Relaxed structures from a DFT study of Ti on Mo's site beside an adatom of H in free-standing monolayer 2H-MoSe2

They can include metastable forms and reference structures, such as a clean host or a free molecule. Learned potentials proposed many of the starting structures, and made any amorphous part.

A slab (HMo35Se72Ti, charge +1, net moment 2 μB), relaxed in r2SCAN+rVV10:
109
Lattice="19.822 0 0 -9.911 17.1663 0 0 0 19" pbc="T T F"
Se 6.608 1.912 7.735
Se 9.911 1.91 7.726
Se 13.213 1.912 7.735
Se 4.956 4.767 7.74
Se 8.258 4.771 7.727
Se 11.563 4.771 7.727
Se 14.865 4.767 7.74
Se -3.303 7.628 7.73
Se 0 7.618 7.742
Se 3.302 7.628 7.73
Se 6.608 7.629 7.723
Se 9.911 7.63 7.724
Se 13.214 7.629 7.723
Se -4.952 10.486 7.725
Se -1.651 10.487 7.725
Se 1.65 10.487 7.724
Se 4.952 10.486 7.725
Se 8.259 10.491 7.724
Se 11.563 10.491 7.724
Se -6.588 13.341 7.719
Se 0 13.349 7.723
Se 6.588 13.342 7.718
Se -3.3 13.353 7.728
Se 3.299 13.353 7.727
Se 9.911 13.364 7.746
Se -4.945 16.217 7.733
Se -1.65 16.214 7.726
Se 1.649 16.215 7.725
Se 4.945 16.217 7.733
Se 0 1.925 7.793
Se 3.298 1.914 7.765
Se 16.524 1.914 7.765
Se -1.655 4.766 7.752
Se 1.655 4.766 7.752
Se -8.249 16.213 7.772
Se 8.249 16.213 7.773
Ti -0.001 0.033 9.426
Mo 3.346 0.003 9.414
Mo 6.618 0.001 9.392
Mo 9.911 0.001 9.385
Mo 13.203 0 9.391
Mo 16.476 0.004 9.414
Mo 1.684 2.895 9.442
Mo 4.965 2.863 9.406
Mo 8.264 2.865 9.387
Mo 11.558 2.865 9.387
Mo 14.856 2.864 9.406
Mo 18.138 2.894 9.442
Mo -3.311 5.734 9.401
Mo 0 5.717 9.411
Mo 3.31 5.734 9.401
Mo 6.611 5.729 9.388
Mo 9.911 5.724 9.383
Mo 13.21 5.729 9.388
Mo -1.654 8.586 9.39
Mo 1.653 8.586 9.39
Mo 4.957 8.581 9.384
Mo 8.257 8.585 9.382
Mo 11.564 8.585 9.382
Mo 14.864 8.581 9.385
Mo -6.604 11.441 9.384
Mo -3.3 11.442 9.383
Mo 0 11.442 9.383
Mo 3.3 11.442 9.383
Mo 6.603 11.441 9.384
Mo 9.911 11.441 9.386
Mo -8.211 14.266 9.398
Mo -4.95 14.304 9.391
Mo -1.646 14.306 9.384
Mo 1.645 14.306 9.384
Mo 4.95 14.304 9.39
Mo 8.211 14.266 9.398
Se 9.911 1.908 11.046
Se 8.263 4.773 11.045
Se 11.558 4.773 11.045
Se 6.611 7.635 11.045
Se 9.911 7.631 11.039
Se 13.21 7.634 11.045
Se -4.952 10.487 11.042
Se -1.651 10.494 11.046
Se 1.651 10.494 11.045
Se 4.951 10.487 11.041
Se 8.257 10.487 11.043
Se 11.564 10.487 11.043
Se -3.293 13.348 11.043
Se 0 13.348 11.043
Se 3.293 13.348 11.043
Se 9.911 13.348 11.042
Se -1.643 16.21 11.047
Se 1.643 16.21 11.046
Se 3.334 1.911 11.081
Se 6.626 1.908 11.053
Se 13.196 1.908 11.053
Se 16.487 1.911 11.081
Se -1.677 4.814 11.083
Se 1.676 4.814 11.083
Se 4.97 4.779 11.055
Se 14.851 4.779 11.055
Se -3.31 7.645 11.052
Se 0 7.641 11.053
Se 3.309 7.645 11.052
Se -6.579 13.327 11.062
Se 6.578 13.327 11.062
Se -8.199 16.176 11.062
Se -4.922 16.205 11.063
Se 4.922 16.205 11.063
Se 8.199 16.176 11.062
Se 0 2.098 11.192
H -0.003 0.501 11.282

A slab (HMo35Se72Ti, charge +1), relaxed in r2SCAN+rVV10:
109
Lattice="19.822 0 0 -9.911 17.1663 0 0 0 19" pbc="T T F"
Se 6.608 1.909 7.74
Se 9.912 1.908 7.723
Se 13.217 1.907 7.724
Se 16.53 1.901 7.746
Se -1.649 4.788 7.72
Se 1.662 4.773 7.736
Se 4.961 4.767 7.735
Se 8.262 4.767 7.726
Se 11.564 4.768 7.724
Se 14.868 4.768 7.724
Se -3.304 7.634 7.725
Se 0.004 7.632 7.728
Se 3.307 7.631 7.725
Se 6.61 7.628 7.726
Se 9.914 7.629 7.727
Se 13.215 7.629 7.723
Se -4.955 10.492 7.73
Se -1.653 10.493 7.724
Se 1.651 10.491 7.722
Se 4.957 10.487 7.726
Se 8.264 10.488 7.735
Se 11.562 10.491 7.74
Se 3.304 13.347 7.727
Se 6.606 13.34 7.732
Se -3.312 13.357 7.742
Se -0.003 13.352 7.724
Se -1.652 16.212 7.729
Se 1.648 16.212 7.724
Se 4.94 16.202 7.719
Se 0.007 1.914 7.773
Se 3.307 1.9 7.766
Se -6.609 13.35 7.751
Se 9.92 13.355 7.766
Se -8.244 16.204 7.793
Se -4.956 16.217 7.752
Se 8.257 16.204 7.775
Mo 3.348 0.012 9.442
Mo 6.623 0 9.4
Mo 9.912 0.003 9.384
Mo 13.211 -0.002 9.384
Mo -1.661 2.92 9.4
Mo 1.678 2.893 9.416
Mo 4.964 2.868 9.406
Mo 8.268 2.862 9.388
Mo 11.565 2.859 9.382
Mo 14.865 2.863 9.387
Mo -3.304 5.726 9.385
Mo 0.002 5.727 9.391
Mo 3.31 5.732 9.392
Mo 6.614 5.724 9.387
Mo 9.913 5.721 9.383
Mo 13.218 5.723 9.382
Mo -1.65 8.587 9.383
Mo 1.656 8.588 9.384
Mo 4.957 8.583 9.385
Mo 8.26 8.577 9.387
Mo 11.568 8.576 9.388
Mo 14.865 8.582 9.384
Mo -6.6 11.433 9.401
Mo -3.3 11.441 9.39
Mo -0.001 11.445 9.383
Mo 3.302 11.439 9.383
Mo 6.603 11.435 9.391
Mo 9.91 11.435 9.406
Mo -4.958 14.307 9.411
Mo -1.647 14.306 9.389
Mo 1.65 14.303 9.383
Mo 4.953 14.302 9.39
Mo 8.239 14.265 9.414
Mo 11.579 14.261 9.441
Mo 6.551 17.146 9.399
Ti -9.877 17.153 9.43
Se 9.918 1.909 11.045
Se 13.211 1.908 11.043
Se 16.515 1.909 11.044
Se 8.267 4.77 11.045
Se 11.565 4.768 11.039
Se 14.865 4.772 11.043
Se -3.304 7.635 11.041
Se 0.003 7.64 11.043
Se 3.307 7.639 11.047
Se 6.609 7.629 11.046
Se 9.914 7.623 11.044
Se 13.218 7.623 11.045
Se -1.647 10.49 11.045
Se 1.65 10.492 11.043
Se 4.949 10.484 11.046
Se 0.004 13.349 11.045
Se 3.296 13.344 11.043
Se 1.648 16.211 11.041
Se 3.325 1.932 11.082
Se 6.626 1.914 11.055
Se -0.001 1.978 11.066
Se -1.658 4.805 11.063
Se 1.663 4.801 11.063
Se 4.967 4.784 11.053
Se -4.944 10.478 11.051
Se 8.252 10.474 11.053
Se 11.566 10.472 11.055
Se -6.578 13.308 11.084
Se -3.292 13.346 11.052
Se 6.583 13.326 11.064
Se 9.9 13.325 11.08
Se -4.903 16.212 11.082
Se -1.634 16.21 11.051
Se 4.921 16.2 11.062
Se 8.198 16.178 11.061
Se -8.092 16.118 11.191
H -9.477 16.923 11.281

A slab (HMo35Se72Ti, charge +1), relaxed in HSE06:
109
Lattice="19.6876 0 0 -9.8438 17.05 0 0 0 19" pbc="T T F"
Se 6.568 1.896 7.729
Se 9.843 1.896 7.713
Se 13.131 1.895 7.715
Se 1.654 4.74 7.735
Se 4.926 4.736 7.731
Se 8.206 4.737 7.716
Se 11.487 4.735 7.716
Se 14.768 4.731 7.714
Se -1.637 4.777 7.695
Se -3.284 7.582 7.719
Se 0.003 7.584 7.72
Se 3.285 7.583 7.714
Se 6.565 7.576 7.719
Se 9.844 7.575 7.715
Se 13.124 7.578 7.713
Se -4.926 10.423 7.72
Se -1.646 10.427 7.714
Se 1.638 10.421 7.716
Se 4.919 10.413 7.713
Se 8.205 10.416 7.73
Se 11.486 10.414 7.728
Se 6.566 13.247 7.734
Se -3.296 13.27 7.73
Se -0.009 13.262 7.714
Se 3.278 13.255 7.72
Se 9.849 13.251 7.75
Se -1.646 16.105 7.721
Se 1.635 16.103 7.719
Se 4.888 16.079 7.695
Se 0.005 1.907 7.792
Se 3.293 1.895 7.751
Se 16.438 1.876 7.753
Se -6.582 13.268 7.754
Se -8.2 16.101 7.759
Se -4.937 16.117 7.755
Se 8.193 16.092 7.791
Mo 3.288 0.03 9.428
Mo 6.577 0.006 9.384
Mo 9.842 0.005 9.368
Mo 13.13 0 9.368
Mo 4.937 2.843 9.392
Mo 8.212 2.847 9.372
Mo 11.487 2.835 9.365
Mo 14.767 2.841 9.371
Mo 1.692 2.865 9.406
Mo -1.634 2.953 9.386
Mo -3.278 5.679 9.368
Mo -0.008 5.69 9.377
Mo 3.287 5.706 9.377
Mo 6.571 5.685 9.372
Mo 9.846 5.682 9.366
Mo 13.133 5.685 9.365
Mo -1.641 8.535 9.367
Mo 1.646 8.528 9.368
Mo 4.921 8.526 9.369
Mo 8.206 8.517 9.371
Mo 11.484 8.515 9.371
Mo 14.761 8.525 9.367
Mo -3.284 11.367 9.373
Mo -0.004 11.369 9.366
Mo 3.281 11.361 9.368
Mo 6.546 11.35 9.377
Mo 9.85 11.353 9.391
Mo 13.127 11.351 9.383
Mo -4.926 14.211 9.394
Mo -1.642 14.21 9.373
Mo 1.632 14.203 9.367
Mo 4.912 14.212 9.376
Mo 8.208 14.152 9.405
Mo 11.462 14.187 9.427
Ti -9.763 17.002 9.439
Mo 6.469 16.989 9.386
Se 6.587 1.902 11.035
Se 9.849 1.896 11.021
Se 13.125 1.897 11.02
Se 16.421 1.886 11.006
Se -0.005 1.978 11.035
Se 8.211 4.74 11.023
Se 11.488 4.734 11.013
Se 14.764 4.736 11.02
Se 1.655 4.771 11.038
Se 4.934 4.754 11.028
Se -3.284 7.584 11.014
Se 0.001 7.593 11.02
Se 3.284 7.593 11.028
Se 6.564 7.577 11.021
Se 9.845 7.569 11.022
Se 13.127 7.573 11.021
Se -4.915 10.408 11.027
Se -1.641 10.424 11.022
Se 1.637 10.422 11.018
Se 4.911 10.41 11.028
Se 8.194 10.4 11.027
Se 11.491 10.394 11.034
Se -6.55 13.223 11.048
Se 6.539 13.231 11.037
Se -3.276 13.258 11.03
Se -0.004 13.259 11.022
Se 3.269 13.252 11.019
Se -4.883 16.11 11.049
Se -1.627 16.102 11.028
Se 1.634 16.102 11.014
Se 8.127 16.064 11.035
Se 3.314 1.928 11.069
Se -1.647 4.796 11.057
Se 9.831 13.216 11.068
Se 4.867 16.078 11.057
Se -8.037 16.007 11.192
H -9.411 16.798 11.305

A slab (HMo35Se72Ti, charge +1, net moment 2 μB), relaxed in HSE06:
109
Lattice="19.6876 0 0 -9.8438 17.05 0 0 0 19" pbc="T T F"
Se 6.564 1.896 7.741
Se 9.841 1.896 7.728
Se 13.121 1.898 7.734
Se 4.925 4.736 7.741
Se 8.205 4.736 7.727
Se 11.485 4.736 7.731
Se 14.765 4.736 7.743
Se -1.642 4.751 7.746
Se -3.282 7.575 7.738
Se 0.002 7.566 7.748
Se 3.282 7.576 7.729
Se 6.564 7.574 7.724
Se 9.845 7.576 7.726
Se 13.126 7.575 7.726
Se -4.919 10.414 7.731
Se -1.64 10.414 7.729
Se 1.637 10.413 7.726
Se 4.917 10.411 7.722
Se 8.204 10.415 7.723
Se 11.487 10.415 7.726
Se -6.538 13.247 7.721
Se 6.538 13.241 7.709
Se -3.279 13.262 7.735
Se -0.004 13.257 7.726
Se 3.274 13.257 7.727
Se 9.849 13.266 7.749
Se -4.918 16.111 7.748
Se -1.64 16.103 7.729
Se 1.632 16.103 7.728
Se 4.894 16.096 7.717
Se -0.004 1.92 7.812
Se 3.283 1.901 7.769
Se 16.414 1.9 7.77
Se 1.647 4.728 7.76
Se -8.187 16.095 7.767
Se 8.188 16.096 7.782
Ti 0.049 0.023 9.414
Mo 3.311 0.017 9.417
Mo 9.841 0.001 9.38
Mo 13.117 -0.001 9.383
Mo 4.934 2.847 9.403
Mo 8.209 2.846 9.383
Mo 11.48 2.84 9.382
Mo 14.752 2.842 9.398
Mo -1.676 2.913 9.435
Mo 1.685 2.867 9.445
Mo -3.285 5.688 9.399
Mo 0.001 5.677 9.41
Mo 3.291 5.699 9.394
Mo 6.57 5.687 9.382
Mo 9.843 5.684 9.378
Mo 13.122 5.688 9.385
Mo -1.642 8.527 9.388
Mo 1.646 8.526 9.385
Mo 4.925 8.523 9.376
Mo 8.201 8.524 9.375
Mo 11.487 8.523 9.378
Mo 14.761 8.522 9.383
Mo -6.56 11.362 9.382
Mo -3.277 11.363 9.382
Mo -0.001 11.364 9.379
Mo 3.279 11.36 9.375
Mo 6.556 11.36 9.374
Mo 9.845 11.356 9.38
Mo 8.143 14.15 9.386
Mo -8.146 14.161 9.396
Mo -4.92 14.204 9.39
Mo -1.636 14.209 9.381
Mo 1.634 14.206 9.377
Mo 4.917 14.207 9.379
Mo -3.267 17.047 9.39
Mo 6.486 17.026 9.398
Se 6.583 1.895 11.042
Se 9.843 1.894 11.034
Se 13.106 1.892 11.041
Se 8.209 4.74 11.033
Se 11.478 4.738 11.032
Se 14.749 4.743 11.045
Se 4.94 4.751 11.042
Se -3.289 7.592 11.04
Se 0.004 7.591 11.042
Se 3.291 7.594 11.039
Se 6.567 7.581 11.03
Se 9.843 7.578 11.027
Se 13.12 7.58 11.036
Se -4.919 10.414 11.032
Se -1.638 10.422 11.036
Se 1.641 10.422 11.032
Se 4.918 10.413 11.026
Se 8.2 10.412 11.027
Se 11.484 10.411 11.032
Se 6.529 13.229 11.049
Se -3.271 13.257 11.034
Se 0 13.257 11.031
Se 3.272 13.253 11.026
Se 9.842 13.251 11.024
Se -1.631 16.099 11.038
Se 1.63 16.099 11.031
Se 8.14 16.06 11.025
Se 3.326 1.901 11.078
Se 16.38 1.887 11.052
Se -1.663 4.795 11.086
Se 1.675 4.783 11.071
Se -6.532 13.232 11.057
Se -8.146 16.06 11.064
Se -4.893 16.098 11.051
Se 4.877 16.084 11.055
Se 0.013 2.122 11.201
H -0.004 0.559 11.291

A slab (HMo35Se72Ti, charge +1), relaxed in HSE06:
109
Lattice="19.6876 0 0 -9.8438 17.05 0 0 0 19" pbc="T T F"
Se 6.564 1.897 7.743
Se 9.842 1.896 7.731
Se 13.122 1.899 7.737
Se 4.925 4.737 7.743
Se 8.205 4.737 7.73
Se 11.485 4.737 7.733
Se 14.765 4.737 7.745
Se -1.642 4.751 7.747
Se -3.281 7.576 7.74
Se 0.002 7.568 7.749
Se 3.282 7.578 7.731
Se 6.564 7.575 7.726
Se 9.845 7.576 7.728
Se 13.126 7.576 7.729
Se -4.919 10.415 7.733
Se -1.64 10.416 7.731
Se 1.638 10.415 7.729
Se 4.918 10.412 7.725
Se 8.204 10.416 7.727
Se 11.488 10.415 7.728
Se -6.54 13.249 7.724
Se 6.539 13.243 7.712
Se -3.279 13.263 7.736
Se -0.003 13.258 7.728
Se 3.275 13.258 7.731
Se -4.918 16.111 7.75
Se -1.64 16.103 7.731
Se 1.633 16.104 7.731
Se 4.895 16.097 7.72
Se -0.004 1.921 7.809
Se 3.283 1.902 7.771
Se 16.414 1.899 7.773
Se 1.647 4.729 7.761
Se 9.848 13.266 7.751
Se -8.188 16.097 7.769
Se 8.19 16.1 7.785
Ti 0.047 0.027 9.417
Mo 3.311 0.018 9.419
Mo 9.841 0.002 9.383
Mo 13.118 -0.001 9.386
Mo 4.934 2.848 9.405
Mo 8.209 2.846 9.385
Mo 11.48 2.841 9.385
Mo 14.754 2.844 9.401
Mo -1.673 2.913 9.436
Mo 1.684 2.868 9.445
Mo -3.285 5.689 9.401
Mo 0 5.679 9.411
Mo 3.291 5.7 9.396
Mo 6.57 5.688 9.384
Mo 9.844 5.684 9.381
Mo 13.123 5.689 9.387
Mo -1.641 8.528 9.39
Mo 1.646 8.527 9.387
Mo 4.925 8.524 9.379
Mo 8.202 8.524 9.378
Mo 11.487 8.523 9.38
Mo 14.761 8.523 9.385
Mo -6.561 11.362 9.384
Mo -3.277 11.364 9.384
Mo 0 11.365 9.382
Mo 3.279 11.361 9.378
Mo 6.556 11.362 9.378
Mo 9.847 11.357 9.382
Mo 8.146 14.149 9.389
Mo -8.149 14.165 9.399
Mo -4.919 14.204 9.393
Mo -1.636 14.209 9.384
Mo 1.634 14.207 9.38
Mo 4.919 14.208 9.383
Mo -3.267 17.048 9.392
Mo 6.485 17.028 9.401
Se 6.583 1.896 11.044
Se 9.843 1.895 11.037
Se 13.107 1.893 11.043
Se 8.209 4.741 11.036
Se 11.479 4.739 11.034
Se 14.75 4.744 11.047
Se 4.939 4.752 11.045
Se -3.288 7.593 11.042
Se 0.004 7.592 11.044
Se 3.291 7.595 11.041
Se 6.567 7.581 11.033
Se 9.843 7.578 11.03
Se 13.121 7.581 11.038
Se -4.919 10.416 11.034
Se -1.638 10.423 11.038
Se 1.641 10.422 11.034
Se 4.919 10.414 11.03
Se 8.201 10.413 11.03
Se 11.485 10.411 11.035
Se -3.271 13.258 11.037
Se 0.001 13.258 11.034
Se 3.272 13.255 11.028
Se 9.842 13.251 11.028
Se -1.63 16.099 11.041
Se 1.63 16.099 11.034
Se 8.142 16.062 11.029
Se 3.324 1.902 11.079
Se 16.381 1.888 11.054
Se -1.662 4.795 11.087
Se 1.674 4.783 11.072
Se -6.533 13.233 11.059
Se 6.53 13.231 11.052
Se -8.145 16.061 11.067
Se -4.893 16.099 11.053
Se 4.878 16.085 11.059
Se 0.012 2.116 11.197
H -0.001 0.546 11.288

A slab (HMo35Se72Ti, net moment 1 μB), relaxed in HSE06:
109
Lattice="19.6876 0 0 -9.8438 17.05 0 0 0 19" pbc="T T F"
Se 6.563 1.894 7.739
Se 9.843 1.894 7.725
Se 13.127 1.893 7.724
Se 1.649 4.739 7.739
Se 4.923 4.734 7.739
Se 8.204 4.736 7.727
Se 11.486 4.735 7.725
Se 14.768 4.735 7.724
Se -1.638 4.767 7.713
Se -3.283 7.585 7.726
Se 0.003 7.583 7.729
Se 3.283 7.581 7.725
Se 6.563 7.577 7.728
Se 9.844 7.577 7.727
Se 13.124 7.579 7.725
Se -4.924 10.423 7.73
Se -1.645 10.425 7.726
Se 1.638 10.421 7.725
Se 4.919 10.416 7.725
Se 8.205 10.419 7.738
Se 11.485 10.419 7.739
Se -3.294 13.268 7.741
Se -0.007 13.262 7.725
Se 3.278 13.256 7.728
Se 6.564 13.252 7.739
Se -1.645 16.102 7.73
Se 1.634 16.101 7.725
Se 4.897 16.085 7.712
Se 0.004 1.904 7.779
Se 3.287 1.89 7.762
Se 16.423 1.885 7.756
Se -6.575 13.265 7.759
Se 9.85 13.258 7.762
Se -8.191 16.096 7.782
Se -4.931 16.111 7.758
Se 8.197 16.095 7.778
Mo 3.308 0.02 9.434
Mo 6.577 0.001 9.392
Mo 9.843 0.001 9.376
Mo 4.933 2.845 9.398
Mo 8.209 2.844 9.38
Mo 11.486 2.838 9.374
Mo 14.761 2.844 9.378
Mo -1.643 2.925 9.39
Mo 1.679 2.868 9.408
Mo -3.281 5.69 9.376
Mo -0.003 5.692 9.383
Mo 3.284 5.7 9.384
Mo 6.567 5.685 9.38
Mo 9.846 5.682 9.375
Mo 13.129 5.684 9.374
Mo -4.923 8.526 9.377
Mo -1.641 8.532 9.376
Mo 1.643 8.53 9.376
Mo 4.92 8.526 9.378
Mo 8.204 8.52 9.38
Mo 11.485 8.518 9.38
Mo -6.557 11.354 9.393
Mo -3.282 11.366 9.382
Mo -0.003 11.368 9.376
Mo 3.278 11.362 9.376
Mo 6.55 11.356 9.384
Mo 9.846 11.356 9.398
Mo -4.925 14.21 9.403
Mo -1.64 14.209 9.382
Mo 1.634 14.205 9.375
Mo 4.912 14.206 9.383
Mo 8.2 14.162 9.408
Mo 11.479 14.176 9.434
Ti -9.8 17.025 9.419
Mo 3.276 17.046 9.376
Mo 6.49 17.01 9.39
Se 6.582 1.9 11.04
Se 9.849 1.895 11.027
Se 13.122 1.894 11.026
Se 16.409 1.893 11.015
Se -0.004 1.967 11.043
Se 8.209 4.739 11.029
Se 11.487 4.734 11.023
Se 14.765 4.738 11.026
Se 1.65 4.766 11.044
Se 4.93 4.751 11.035
Se -3.283 7.585 11.025
Se 0.001 7.59 11.027
Se 3.282 7.589 11.033
Se 6.562 7.578 11.029
Se 9.844 7.571 11.029
Se 13.127 7.573 11.027
Se -4.913 10.408 11.035
Se -1.639 10.421 11.029
Se 1.637 10.421 11.027
Se 4.912 10.413 11.033
Se 8.194 10.405 11.035
Se 11.489 10.4 11.04
Se 6.541 13.238 11.043
Se -3.274 13.257 11.038
Se -0.001 13.259 11.029
Se 3.271 13.253 11.027
Se -1.627 16.1 11.035
Se 1.634 16.1 11.025
Se 8.139 16.07 11.043
Se 3.304 1.924 11.068
Se -1.647 4.782 11.053
Se -6.544 13.222 11.061
Se 9.829 13.227 11.068
Se -4.878 16.106 11.061
Se 4.879 16.085 11.052
Se -8.037 16.007 11.188
H -9.401 16.802 11.288

A slab (HMo35Se72Ti, net moment 1 μB), relaxed in HSE06:
109
Lattice="19.6876 0 0 -9.8438 17.05 0 0 0 19" pbc="T T F"
Se 0.007 1.931 7.225
Se 3.293 1.894 7.208
Se 6.568 1.893 7.206
Se 9.842 1.893 7.206
Se 13.12 1.893 7.217
Se 16.407 1.9 7.231
Se 4.924 4.739 7.205
Se 8.203 4.735 7.204
Se 11.482 4.734 7.208
Se 14.761 4.74 7.207
Se -1.643 4.771 7.194
Se 1.65 4.75 7.204
Se -3.283 7.585 7.206
Se 0.003 7.586 7.204
Se 3.282 7.583 7.2
Se 6.562 7.575 7.205
Se 9.842 7.574 7.206
Se 13.125 7.577 7.205
Se -4.919 10.419 7.205
Se -1.639 10.422 7.204
Se 1.64 10.421 7.204
Se 4.915 10.41 7.205
Se 8.2 10.413 7.218
Se 11.488 10.41 7.21
Se 6.553 13.237 7.208
Se 9.854 13.239 7.216
Se -6.56 13.254 7.216
Se -3.279 13.26 7.207
Se 0 13.26 7.205
Se 3.28 13.257 7.218
Se -8.167 16.088 7.189
Se -4.909 16.101 7.208
Se -1.638 16.099 7.204
Se 1.63 16.101 7.211
Se 4.88 16.089 7.194
Se 8.203 16.103 7.326
Ti 0.159 0.018 8.868
Mo 3.315 0.009 8.863
Mo 9.838 0 8.859
Mo 4.93 2.844 8.856
Mo 8.206 2.842 8.856
Mo 11.478 2.84 8.86
Mo -1.641 2.917 8.863
Mo 1.677 2.87 8.86
Mo 14.756 2.855 8.865
Mo -3.285 5.692 8.858
Mo -0.002 5.696 8.856
Mo 3.285 5.7 8.855
Mo 6.564 5.682 8.855
Mo 9.842 5.682 8.856
Mo 13.124 5.685 8.857
Mo -4.923 8.527 8.856
Mo -1.639 8.53 8.855
Mo 1.643 8.529 8.855
Mo 4.918 8.522 8.856
Mo 8.201 8.515 8.859
Mo 11.485 8.516 8.858
Mo -6.554 11.354 8.861
Mo -3.278 11.364 8.856
Mo 0 11.367 8.856
Mo 3.279 11.357 8.859
Mo 6.541 11.35 8.866
Mo 9.852 11.35 8.867
Mo 8.192 14.094 8.881
Mo -4.913 14.206 8.86
Mo -1.637 14.205 8.857
Mo 1.633 14.206 8.861
Mo 4.92 14.21 8.869
Mo 11.486 14.18 8.871
Mo -3.268 17.047 8.857
Mo 3.266 17.041 8.869
Mo 6.432 17.045 8.878
Se 8.204 16.089 10.359
Se 0.011 1.948 10.505
Se 3.298 1.899 10.511
Se 6.568 1.894 10.506
Se 9.838 1.895 10.51
Se 13.113 1.9 10.513
Se 16.404 1.92 10.505
Se 4.924 4.74 10.504
Se 8.202 4.735 10.506
Se 11.481 4.738 10.507
Se 14.76 4.749 10.513
Se -1.642 4.779 10.524
Se 1.652 4.756 10.509
Se -3.282 7.587 10.506
Se 0.003 7.587 10.506
Se 3.28 7.582 10.509
Se 6.56 7.572 10.507
Se 9.843 7.571 10.508
Se 13.126 7.577 10.508
Se -4.915 10.416 10.51
Se -1.639 10.421 10.507
Se 1.636 10.417 10.508
Se 4.908 10.401 10.515
Se 8.198 10.402 10.509
Se 11.495 10.402 10.512
Se -6.55 13.249 10.511
Se 6.537 13.219 10.533
Se 9.868 13.223 10.53
Se -3.276 13.258 10.508
Se -0.003 13.257 10.51
Se 3.272 13.251 10.508
Se -8.149 16.089 10.549
Se -4.902 16.102 10.511
Se -1.639 16.098 10.51
Se 1.619 16.098 10.514
Se 4.863 16.083 10.551
H 7.974 15.976 11.811

A slab (HMo35Se72Ti, charge +2, net moment 1 μB), relaxed in HSE06:
109
Lattice="19.6876 0 0 -9.8438 17.05 0 0 0 19" pbc="T T F"
Se 6.567 1.899 7.739
Se 9.844 1.897 7.728
Se 13.12 1.899 7.738
Se 4.926 4.736 7.746
Se 8.204 4.737 7.733
Se 11.484 4.737 7.733
Se 14.762 4.736 7.747
Se -1.645 4.751 7.75
Se 1.645 4.753 7.749
Se -3.283 7.575 7.739
Se 3.284 7.577 7.738
Se 6.564 7.574 7.725
Se 9.844 7.573 7.727
Se 13.124 7.573 7.726
Se -4.918 10.41 7.729
Se -1.639 10.414 7.731
Se 1.639 10.415 7.73
Se 4.919 10.411 7.728
Se 8.202 10.41 7.726
Se 11.486 10.411 7.726
Se -6.538 13.24 7.714
Se 6.539 13.24 7.714
Se -3.276 13.258 7.735
Se 0.001 13.257 7.727
Se 3.277 13.258 7.735
Se 9.845 13.259 7.746
Se -4.897 16.098 7.724
Se -1.636 16.104 7.733
Se 1.636 16.105 7.733
Se 4.897 16.098 7.724
Se 0.001 1.926 7.844
Se 3.276 1.901 7.777
Se 16.412 1.9 7.776
Se 0 7.568 7.756
Se -8.179 16.091 7.773
Se 8.178 16.09 7.772
Mo 6.568 0 9.39
Mo 9.844 0.007 9.384
Mo 13.121 0.001 9.39
Mo 4.935 2.843 9.404
Mo 8.211 2.84 9.387
Mo 11.477 2.84 9.387
Mo 14.751 2.842 9.405
Mo -1.689 2.923 9.448
Mo 1.69 2.927 9.449
Mo -3.286 5.69 9.404
Mo 0 5.672 9.419
Mo 3.286 5.692 9.402
Mo 6.567 5.691 9.388
Mo 9.844 5.684 9.382
Mo 13.121 5.689 9.388
Mo -1.646 8.528 9.392
Mo 1.646 8.529 9.392
Mo 4.93 8.521 9.383
Mo 8.201 8.52 9.379
Mo 11.487 8.521 9.38
Mo 14.758 8.521 9.384
Mo -6.559 11.361 9.381
Mo -3.279 11.359 9.382
Mo 0 11.364 9.384
Mo 3.279 11.36 9.382
Mo 6.559 11.361 9.38
Mo 9.843 11.353 9.381
Mo -8.146 14.146 9.391
Mo 8.147 14.15 9.391
Mo -4.923 14.209 9.387
Mo -1.633 14.206 9.383
Mo 1.634 14.207 9.383
Mo 4.923 14.209 9.387
Mo -6.485 17.032 9.408
Mo 6.49 17.03 9.407
Ti 9.847 17.036 9.405
Se 6.584 1.894 11.047
Se 9.844 1.895 11.043
Se 13.104 1.894 11.048
Se 4.942 4.747 11.049
Se 8.21 4.739 11.037
Se 11.478 4.739 11.038
Se 14.746 4.745 11.05
Se -3.294 7.595 11.045
Se 0 7.595 11.047
Se 3.294 7.596 11.044
Se 6.569 7.581 11.04
Se 9.844 7.576 11.032
Se 13.118 7.58 11.041
Se -4.92 10.413 11.035
Se -1.64 10.424 11.04
Se 1.641 10.424 11.04
Se 4.921 10.413 11.034
Se 8.202 10.408 11.033
Se 11.486 10.409 11.033
Se 9.844 13.246 11.028
Se -3.272 13.255 11.032
Se 0.001 13.257 11.038
Se 3.273 13.255 11.032
Se -8.139 16.057 11.044
Se -1.63 16.1 11.037
Se 1.631 16.1 11.037
Se 8.142 16.057 11.04
Se 3.316 1.89 11.066
Se 16.375 1.888 11.065
Se -1.672 4.803 11.099
Se 1.674 4.807 11.099
Se -6.533 13.228 11.057
Se 6.534 13.228 11.056
Se -4.878 16.085 11.065
Se 4.879 16.086 11.064
Se 0.005 2.152 11.214
H 0.042 0.602 11.286
